Relaxed point defects in WCu2Ge2S4Se4 (P-42m)

Each is one defect in a periodic cell, named by the atoms that it adds and removes. Nearby atoms may have rearranged, and its site needn't be the most stable one. Unless it was free, the lattice is the bulk crystal's, which may come from another functional.

One Cu vacancy (Cu9Ge10S20Se20W5), relaxed in r2SCAN:
64
Lattice="5.3153 -10.6307 0 10.6307 5.3153 0 21.2614 15.946 11.3554" pbc="T T T"
Cu 5.342 -7.975 0.027
W 5.315 -5.315 0.003
Cu 7.99 -5.312 0.007
Cu 5.288 -2.656 0.026
Cu 10.63 -2.658 0.008
W 0.102 -0.002 -0.001
Cu 13.27 -0.005 0.007
S 9.388 -6.579 1.312
S 6.591 -4.042 1.318
S 11.941 -4.029 1.306
S 17.271 -4.031 1.289
S 3.99 -1.285 1.289
S 9.319 -1.286 1.306
S 14.67 -1.274 1.318
S 6.529 1.251 1.325
S 11.872 1.263 1.312
S 9.416 4.063 1.327
Se 14.633 -3.997 4.179
Se 11.957 -1.331 4.185
Se 17.277 -1.326 4.179
Se 14.614 1.327 4.176
Se 19.934 1.329 4.184
Se 11.956 3.992 4.173
Se 17.26 4.001 4.174
Se 14.624 6.644 4.175
Se 19.933 6.643 4.179
Se 17.278 9.306 4.182
Ge 18.602 0 5.685
Ge 15.947 2.657 5.676
Ge 21.261 2.655 5.687
Ge 13.29 5.318 5.673
Ge 18.601 5.315 5.677
Ge 23.924 5.313 5.682
Ge 15.944 7.977 5.68
Ge 21.264 7.976 5.676
Ge 18.605 10.636 5.681
Ge 21.264 13.289 5.68
Se 19.927 3.985 7.177
Se 25.261 3.996 7.179
Se 17.274 6.644 7.174
Se 22.586 6.639 7.173
Se 27.898 6.642 7.176
Se 14.624 9.311 7.179
Se 19.937 9.306 7.175
Se 25.248 9.304 7.17
Se 17.267 11.951 7.182
Se 22.597 11.962 7.174
S 25.375 6.58 10.029
S 22.51 9.366 10.036
S 27.86 9.365 10.049
S 33.212 9.363 10.047
S 19.941 11.898 10.047
S 25.292 11.897 10.049
S 30.642 11.895 10.036
S 27.777 14.681 10.027
S 22.566 14.643 10.061
S 25.27 17.248 10.061
Cu 31.902 7.974 11.325
Cu 31.881 18.603 11.326
W 31.93 10.632 11.354
Cu 34.612 10.644 11.353
W 26.474 15.947 11.354
Cu 29.171 15.932 11.351
W 31.853 15.945 11.354
